Relaxed structures from a DFT study of RuOCp adsorbed on Ru(10-15)

They can include metastable forms and reference structures, such as a clean host or a free molecule. Learned potentials proposed many of the starting structures, and made any amorphous part.

A slab (C5H5ORu81), relaxed in rev-vdW-DF2 with the first 40 atoms held:
92
Lattice="12.5651 0 0 -1.1695 10.7792 0 0 0 25" pbc="T T F"
Ru 6.883 0.747 6
Ru 6.591 3.442 6
Ru 6.299 6.136 6
Ru 6.006 8.831 6
Ru 0.308 0.034 6.134
Ru 0.016 2.728 6.134
Ru -0.276 5.423 6.134
Ru -0.569 8.118 6.134
Ru 4.544 1.856 6.803
Ru 4.252 4.551 6.803
Ru 3.96 7.246 6.803
Ru 3.667 9.941 6.803
Ru 10.535 1.143 6.937
Ru 10.242 3.838 6.937
Ru 9.95 6.533 6.937
Ru 9.657 9.227 6.937
Ru 2.498 0.271 7.607
Ru 2.205 2.966 7.607
Ru 1.913 5.661 7.607
Ru 1.621 8.355 7.607
Ru 8.196 2.252 7.741
Ru 7.903 4.947 7.741
Ru 7.611 7.642 7.741
Ru 7.318 10.337 7.741
Ru 0.159 1.381 8.411
Ru -0.134 4.075 8.411
Ru -0.426 6.77 8.411
Ru -0.718 9.465 8.411
Ru 6.149 0.667 8.544
Ru 5.857 3.362 8.544
Ru 5.564 6.057 8.544
Ru 5.272 8.752 8.544
Ru 10.385 2.49 9.214
Ru 10.092 5.185 9.214
Ru 9.8 7.88 9.214
Ru 9.508 10.574 9.214
Ru 3.81 1.777 9.348
Ru 3.518 4.471 9.348
Ru 3.225 7.166 9.348
Ru 2.933 9.861 9.348
Ru 8.349 0.905 10.008
Ru 8.048 3.603 10.012
Ru 7.767 6.299 10.01
Ru 7.474 8.989 10.011
Ru 1.761 0.174 10.098
Ru 1.468 2.887 10.132
Ru 1.178 5.574 10.112
Ru 0.894 8.277 10.121
Ru 5.989 2.012 10.817
Ru 5.701 4.715 10.82
Ru 5.421 7.404 10.792
Ru 5.129 10.106 10.793
Ru 11.977 1.289 10.922
Ru 11.686 4.002 10.934
Ru 11.386 6.695 10.938
Ru 11.086 9.389 10.95
Ru 3.928 0.424 11.641
Ru 3.672 3.132 11.57
Ru 3.345 5.82 11.648
Ru 3.054 8.506 11.643
Ru 9.599 2.403 11.736
Ru 9.328 5.1 11.748
Ru 9.053 7.805 11.741
Ru 8.75 10.491 11.723
Ru 1.594 1.481 12.335
Ru 0.99 6.922 12.322
Ru 0.725 9.601 12.316
Ru 1.284 4.288 12.413
Ru 7.55 0.828 12.48
Ru 7.309 3.523 12.463
Ru 6.973 6.213 12.479
Ru 6.665 8.907 12.475
Ru 11.8 2.649 13.11
Ru 11.59 5.381 13.079
Ru 11.329 8.032 13.089
Ru 12.257 0.009 13.154
Ru 4.741 7.317 13.224
Ru 4.438 10.044 13.218
Ru 5.277 1.865 13.3
Ru 4.971 4.715 13.306
Ru 2.756 2.936 14.017
O 4.632 3.245 14.592
C 0.727 0.608 15.107
C 1.166 2.043 15.127
C 11.862 0.548 15.23
C 11.353 1.918 15.22
C -0.106 2.818 15.202
H 0.233 10.59 15.415
H 10.325 2.184 15.465
H -0.135 3.843 15.572
H 10.127 10.481 15.628
H 1.926 2.288 15.933

A slab (C5H5ORu81), relaxed in rev-vdW-DF2 with the first 40 atoms held:
92
Lattice="12.5651 0 0 -1.1695 10.7792 0 0 0 25" pbc="T T F"
Ru 6.883 0.747 6
Ru 6.591 3.442 6
Ru 6.299 6.136 6
Ru 6.006 8.831 6
Ru 0.308 0.034 6.134
Ru 0.016 2.728 6.134
Ru -0.276 5.423 6.134
Ru -0.569 8.118 6.134
Ru 4.544 1.856 6.803
Ru 4.252 4.551 6.803
Ru 3.96 7.246 6.803
Ru 3.667 9.941 6.803
Ru 10.535 1.143 6.937
Ru 10.242 3.838 6.937
Ru 9.95 6.533 6.937
Ru 9.657 9.227 6.937
Ru 2.498 0.271 7.607
Ru 2.205 2.966 7.607
Ru 1.913 5.661 7.607
Ru 1.621 8.355 7.607
Ru 8.196 2.252 7.741
Ru 7.903 4.947 7.741
Ru 7.611 7.642 7.741
Ru 7.318 10.337 7.741
Ru 0.159 1.381 8.411
Ru -0.134 4.075 8.411
Ru -0.426 6.77 8.411
Ru -0.718 9.465 8.411
Ru 6.149 0.667 8.544
Ru 5.857 3.362 8.544
Ru 5.564 6.057 8.544
Ru 5.272 8.752 8.544
Ru 10.385 2.49 9.214
Ru 10.092 5.185 9.214
Ru 9.8 7.88 9.214
Ru 9.508 10.574 9.214
Ru 3.81 1.777 9.348
Ru 3.518 4.471 9.348
Ru 3.225 7.166 9.348
Ru 2.933 9.861 9.348
Ru 8.346 0.905 10.005
Ru 8.048 3.594 10.004
Ru 7.748 6.294 10.011
Ru 7.463 8.995 10.005
Ru 1.772 0.194 10.114
Ru 1.48 2.883 10.115
Ru 1.18 5.581 10.127
Ru 0.89 8.275 10.126
Ru 6.001 2.011 10.796
Ru 5.716 4.723 10.815
Ru 5.423 7.392 10.815
Ru 5.121 10.106 10.796
Ru 11.965 1.298 10.943
Ru 11.398 6.69 10.925
Ru 11.683 4 10.952
Ru 11.1 9.379 10.952
Ru 3.917 0.425 11.637
Ru 3.631 3.124 11.648
Ru 3.332 5.816 11.64
Ru 9.622 2.406 11.737
Ru 9.36 5.02 11.704
Ru 9.051 7.883 11.705
Ru 3.046 8.506 11.651
Ru 8.746 10.493 11.737
Ru 1.57 1.534 12.321
Ru 1.322 4.193 12.318
Ru 1.002 6.924 12.318
Ru 0.732 9.66 12.315
Ru 7.552 0.822 12.473
Ru 7.241 3.472 12.475
Ru 6.648 8.944 12.473
Ru 6.924 6.205 12.596
Ru 11.903 2.641 13.092
Ru 11.027 10.752 13.093
Ru 5.301 1.933 13.225
Ru 11.548 5.358 13.167
Ru 11.258 8.025 13.168
Ru 4.424 10.028 13.226
Ru 4.973 4.598 13.253
Ru 4.672 7.357 13.25
Ru 9.207 6.452 13.735
O 7.48 6.259 14.498
C -0.186 6.056 15.139
C -0.346 7.522 15.14
H 0.77 5.56 15.298
H 0.482 8.212 15.298
C 11.105 5.483 15.461
C 10.852 7.808 15.462
C 10.14 6.554 15.683
H 10.949 4.457 15.792
H 10.479 8.776 15.793
H 9.285 6.46 16.355

A slab (C5H5ORu81), relaxed in rev-vdW-DF2 with the first 40 atoms held:
92
Lattice="12.5651 0 0 -1.1695 10.7792 0 0 0 25" pbc="T T F"
Ru 6.883 0.747 6
Ru 6.591 3.442 6
Ru 6.299 6.136 6
Ru 6.006 8.831 6
Ru 0.308 0.034 6.134
Ru 0.016 2.728 6.134
Ru -0.276 5.423 6.134
Ru -0.569 8.118 6.134
Ru 4.544 1.856 6.803
Ru 4.252 4.551 6.803
Ru 3.96 7.246 6.803
Ru 3.667 9.941 6.803
Ru 10.535 1.143 6.937
Ru 10.242 3.838 6.937
Ru 9.95 6.533 6.937
Ru 9.657 9.227 6.937
Ru 2.498 0.271 7.607
Ru 2.205 2.966 7.607
Ru 1.913 5.661 7.607
Ru 1.621 8.355 7.607
Ru 8.196 2.252 7.741
Ru 7.903 4.947 7.741
Ru 7.611 7.642 7.741
Ru 7.318 10.337 7.741
Ru 0.159 1.381 8.411
Ru -0.134 4.075 8.411
Ru -0.426 6.77 8.411
Ru -0.718 9.465 8.411
Ru 6.149 0.667 8.544
Ru 5.857 3.362 8.544
Ru 5.564 6.057 8.544
Ru 5.272 8.752 8.544
Ru 10.385 2.49 9.214
Ru 10.092 5.185 9.214
Ru 9.8 7.88 9.214
Ru 9.508 10.574 9.214
Ru 3.81 1.777 9.348
Ru 3.518 4.471 9.348
Ru 3.225 7.166 9.348
Ru 2.933 9.861 9.348
Ru 8.351 0.908 10.017
Ru 8.053 3.599 10.022
Ru 7.762 6.297 10.015
Ru 7.474 8.987 10.018
Ru 1.763 0.176 10.084
Ru 1.47 2.889 10.131
Ru 1.174 5.588 10.105
Ru 0.891 8.275 10.117
Ru 5.991 2.008 10.821
Ru 5.695 4.712 10.824
Ru 5.421 7.403 10.792
Ru 5.132 10.102 10.793
Ru 11.964 1.289 10.928
Ru 11.684 3.995 10.935
Ru 11.383 6.701 10.932
Ru 11.086 9.395 10.947
Ru 3.93 0.422 11.635
Ru 3.68 3.136 11.551
Ru 3.338 5.813 11.646
Ru 3.048 8.507 11.648
Ru 9.052 7.8 11.741
Ru 8.764 10.495 11.727
Ru 9.628 2.408 11.757
Ru 9.316 5.103 11.757
Ru 1.608 1.445 12.34
Ru 0.979 6.924 12.324
Ru 0.724 9.618 12.311
Ru 1.258 4.331 12.38
Ru 7.546 0.827 12.484
Ru 7.303 3.517 12.469
Ru 6.955 6.199 12.487
Ru 6.664 8.899 12.479
Ru 11.893 2.694 13.135
Ru 11.562 5.385 13.077
Ru 11.325 8.049 13.088
Ru 12.264 0.007 13.163
Ru 4.731 7.317 13.222
Ru 4.442 10.031 13.219
Ru 5.255 1.854 13.309
Ru 4.932 4.672 13.317
Ru 2.558 2.891 14.013
O 4.451 3.176 14.56
C 11.764 1.36 15.119
C 0.414 0.556 15.195
H 10.756 0.984 15.299
C 12.12 2.757 15.304
C 1.523 1.491 15.519
C 0.988 2.81 15.634
H 11.412 3.491 15.695
H -0.744 10.34 15.652
H 2.424 1.137 16.027
H 1.407 3.62 16.238

A slab (C5H5ORu81), relaxed in rev-vdW-DF2 with the first 40 atoms held:
92
Lattice="12.5651 0 0 -1.1695 10.7792 0 0 0 25" pbc="T T F"
Ru 6.883 0.747 6
Ru 6.591 3.442 6
Ru 6.299 6.136 6
Ru 6.006 8.831 6
Ru 0.308 0.034 6.134
Ru 0.016 2.728 6.134
Ru -0.276 5.423 6.134
Ru -0.569 8.118 6.134
Ru 4.544 1.856 6.803
Ru 4.252 4.551 6.803
Ru 3.96 7.246 6.803
Ru 3.667 9.941 6.803
Ru 10.535 1.143 6.937
Ru 10.242 3.838 6.937
Ru 9.95 6.533 6.937
Ru 9.657 9.227 6.937
Ru 2.498 0.271 7.607
Ru 2.205 2.966 7.607
Ru 1.913 5.661 7.607
Ru 1.621 8.355 7.607
Ru 8.196 2.252 7.741
Ru 7.903 4.947 7.741
Ru 7.611 7.642 7.741
Ru 7.318 10.337 7.741
Ru 0.159 1.381 8.411
Ru -0.134 4.075 8.411
Ru -0.426 6.77 8.411
Ru -0.718 9.465 8.411
Ru 6.149 0.667 8.544
Ru 5.857 3.362 8.544
Ru 5.564 6.057 8.544
Ru 5.272 8.752 8.544
Ru 10.385 2.49 9.214
Ru 10.092 5.185 9.214
Ru 9.8 7.88 9.214
Ru 9.508 10.574 9.214
Ru 3.81 1.777 9.348
Ru 3.518 4.471 9.348
Ru 3.225 7.166 9.348
Ru 2.933 9.861 9.348
Ru 8.348 0.908 10.015
Ru 8.057 3.599 10.015
Ru 7.765 6.297 10.017
Ru 7.469 8.989 10.021
Ru 1.761 0.202 10.099
Ru 1.473 2.886 10.119
Ru 1.179 5.568 10.098
Ru 0.878 8.275 10.124
Ru 6.006 2.017 10.79
Ru 5.717 4.711 10.791
Ru 5.403 7.4 10.822
Ru 5.109 10.101 10.822
Ru 11.968 1.302 10.942
Ru 11.672 3.991 10.944
Ru 11.394 6.674 10.938
Ru 11.095 9.396 10.94
Ru 3.93 0.43 11.637
Ru 3.346 5.813 11.637
Ru 3.084 8.514 11.558
Ru 9.634 2.409 11.738
Ru 3.628 3.119 11.651
Ru 9.339 5.101 11.734
Ru 8.738 10.489 11.743
Ru 9.039 7.799 11.752
Ru 1.575 1.523 12.323
Ru 1.284 4.239 12.322
Ru 1.021 6.821 12.363
Ru 0.703 9.726 12.364
Ru 7.538 0.812 12.483
Ru 7.251 3.514 12.476
Ru 6.959 6.218 12.483
Ru 6.717 8.908 12.467
Ru 11.908 2.655 13.086
Ru 11.625 5.342 13.126
Ru 11.344 8.045 13.143
Ru 11.032 10.749 13.124
Ru 5.318 1.933 13.221
Ru 5.025 4.646 13.219
Ru 4.666 7.261 13.311
Ru 4.359 10.078 13.31
Ru 1.936 8.386 14.054
O 3.832 8.595 14.552
C 11.787 6.914 15.138
C 11.533 9.226 15.147
C 10.795 7.975 15.161
H 9.722 7.857 15.318
H 11.533 5.873 15.414
H 11.059 10.186 15.422
C 0.533 7.503 15.523
C 0.376 8.933 15.529
H 1.227 6.944 16.16
H 0.933 9.625 16.169

A slab (C5H5ORu81), relaxed in rev-vdW-DF2 with the first 40 atoms held:
92
Lattice="12.5651 0 0 -1.1695 10.7792 0 0 0 25" pbc="T T F"
Ru 6.883 0.747 6
Ru 6.591 3.442 6
Ru 6.299 6.136 6
Ru 6.006 8.831 6
Ru 0.308 0.034 6.134
Ru 0.016 2.728 6.134
Ru -0.276 5.423 6.134
Ru -0.569 8.118 6.134
Ru 4.544 1.856 6.803
Ru 4.252 4.551 6.803
Ru 3.96 7.246 6.803
Ru 3.667 9.941 6.803
Ru 10.535 1.143 6.937
Ru 10.242 3.838 6.937
Ru 9.95 6.533 6.937
Ru 9.657 9.227 6.937
Ru 2.498 0.271 7.607
Ru 2.205 2.966 7.607
Ru 1.913 5.661 7.607
Ru 1.621 8.355 7.607
Ru 8.196 2.252 7.741
Ru 7.903 4.947 7.741
Ru 7.611 7.642 7.741
Ru 7.318 10.337 7.741
Ru 0.159 1.381 8.411
Ru -0.134 4.075 8.411
Ru -0.426 6.77 8.411
Ru -0.718 9.465 8.411
Ru 6.149 0.667 8.544
Ru 5.857 3.362 8.544
Ru 5.564 6.057 8.544
Ru 5.272 8.752 8.544
Ru 10.385 2.49 9.214
Ru 10.092 5.185 9.214
Ru 9.8 7.88 9.214
Ru 9.508 10.574 9.214
Ru 3.81 1.777 9.348
Ru 3.518 4.471 9.348
Ru 3.225 7.166 9.348
Ru 2.933 9.861 9.348
Ru 8.347 0.907 10.019
Ru 8.055 3.6 10.009
Ru 7.764 6.297 10.013
Ru 7.471 8.989 10.008
Ru 1.759 0.192 10.106
Ru 1.471 2.892 10.108
Ru 1.184 5.581 10.113
Ru 0.888 8.27 10.107
Ru 5.99 2.019 10.82
Ru 5.715 4.708 10.789
Ru 5.423 7.409 10.789
Ru 5.114 10.094 10.821
Ru 11.971 1.293 10.941
Ru 11.674 3.997 10.927
Ru 11.379 6.687 10.931
Ru 11.095 9.387 10.941
Ru 3.928 0.426 11.613
Ru 3.63 3.134 11.634
Ru 3.343 5.815 11.646
Ru 3.047 8.497 11.633
Ru 9.623 2.406 11.747
Ru 9.338 5.103 11.742
Ru 9.05 7.802 11.738
Ru 8.738 10.488 11.746
Ru 1.603 1.57 12.321
Ru 1.276 4.229 12.318
Ru 0.987 6.923 12.317
Ru 0.736 9.59 12.32
Ru 7.594 0.823 12.464
Ru 7.264 3.521 12.476
Ru 6.956 6.206 12.477
Ru 6.681 8.904 12.477
Ru 11.863 2.683 13.072
Ru 11.607 5.351 13.08
Ru 11.293 8.013 13.075
Ru 5.031 4.62 13.219
Ru 4.734 7.344 13.218
Ru 11.077 10.743 13.153
Ru 5.26 2.016 13.297
Ru 4.401 9.936 13.297
Ru 3.107 0.336 14.226
O 5.095 0.551 14.58
C 0.92 0.099 15.005
H 11.13 10.747 14.992
H 1.13 2.333 15.327
H 0.44 8.744 15.335
C 1.525 1.332 15.496
C 0.608 9.807 15.5
C 2.665 1.013 16.287
C 1.651 10.369 16.29
H 3.322 1.731 16.772
H 2.447 9.812 16.778
